Relaxed crystal structures

CrTi2Te4 (C2/m), relaxed in r2SCAN+rVV10:
{"group": "I2/m", "cell": {"a": 6.965, "b": 3.865, "c": 12.92, "beta": 92.4}, "sites": [["Cr", "2a", 0, 0, 0], ["Ti", "4i", 0.9569, 0, 0.256], ["Te", "4i", 0.3393, 0, 0.3638], ["Te", "4i", 0.3398, 0, 0.8906]]}

Th2O2Te3 (P4mm), relaxed in r2SCAN+rVV10:
{"group": "P4mm", "cell": {"a": 4.244, "c": 9.979}, "sites": [["O", "2c", 0.5, 0, 0], ["Th", "1a", 0, 0, 0.1174], ["Th", "1b", 0.5, 0.5, 0.8766], ["Te", "2c", 0.5, 0, 0.3647], ["Te", "1a", 0, 0, 0.7241]]}

ScZrTe4Br (Pmm2), relaxed in r2SCAN+rVV10:
{"group": "Pmm2", "cell": {"a": 5.914, "b": 3.976, "c": 9.576}, "sites": [["Zr", "1a", 0, 0, 0.6], ["Te", "2f", 0.2313, 0.5, 0.7807], ["Te", "1b", 0, 0.5, 0.3614], ["Te", "1c", 0.5, 0, 0.501], ["Sc", "1d", 0.5, 0.5, 0.289], ["Br", "1c", 0.5, 0, 0.1016]]}

YThTe4I (Amm2), relaxed in r2SCAN+rVV10:
{"group": "Amm2", "cell": {"a": 4.538, "b": 4.282, "c": 24.892}, "sites": [["Th", "2a", 0, 0, 0.3], ["Te", "2b", 0.5, 0, 0.393], ["Te", "2a", 0, 0, 0.895], ["Te", "2b", 0.5, 0, 0.7577], ["Te", "2a", 0, 0, 0.1663], ["Y", "2b", 0.5, 0, 0.6312], ["I", "2b", 0.5, 0, 0.0403]]}

YThTe4Cl (I4mm), relaxed in r2SCAN+rVV10:
{"group": "I4mm", "cell": {"a": 4.418, "c": 21.095}, "sites": [["Cl", "2a", 0, 0, 0], ["Th", "2a", 0, 0, 0.1305], ["Y", "2a", 0, 0, 0.871], ["Te", "2a", 0, 0, 0.5893], ["Te", "2a", 0, 0, 0.4023], ["Te", "4b", 0, 0.5, 0.2473]]}

Ta4WTe2 (I4/mmm), relaxed in r2SCAN+rVV10:
{"group": "I4/mmm", "cell": {"a": 3.384, "c": 25.193}, "sites": [["W", "2a", 0, 0, 0], ["Ta", "4e", 0, 0, 0.439], ["Ta", "4e", 0, 0, 0.1225], ["Te", "4e", 0, 0, 0.3149]]}

ScZrTe4I (Pmm2), relaxed in r2SCAN+rVV10:
{"group": "Pmm2", "cell": {"a": 5.904, "b": 4.027, "c": 10.014}, "sites": [["Zr", "1a", 0, 0, 0.6], ["Te", "2f", 0.2314, 0.5, 0.7719], ["Te", "1b", 0, 0.5, 0.3741], ["Te", "1c", 0.5, 0, 0.5041], ["Sc", "1d", 0.5, 0.5, 0.3047], ["I", "1c", 0.5, 0, 0.0984]]}

Th2O2Te3 (P4mm), relaxed in PBEsol:
{"group": "P4mm", "cell": {"a": 4.206, "c": 9.936}, "sites": [["O", "2c", 0.5, 0, 0], ["Th", "1a", 0, 0, 0.1173], ["Th", "1b", 0.5, 0.5, 0.8776], ["Te", "2c", 0.5, 0, 0.3671], ["Te", "1a", 0, 0, 0.7249]]}
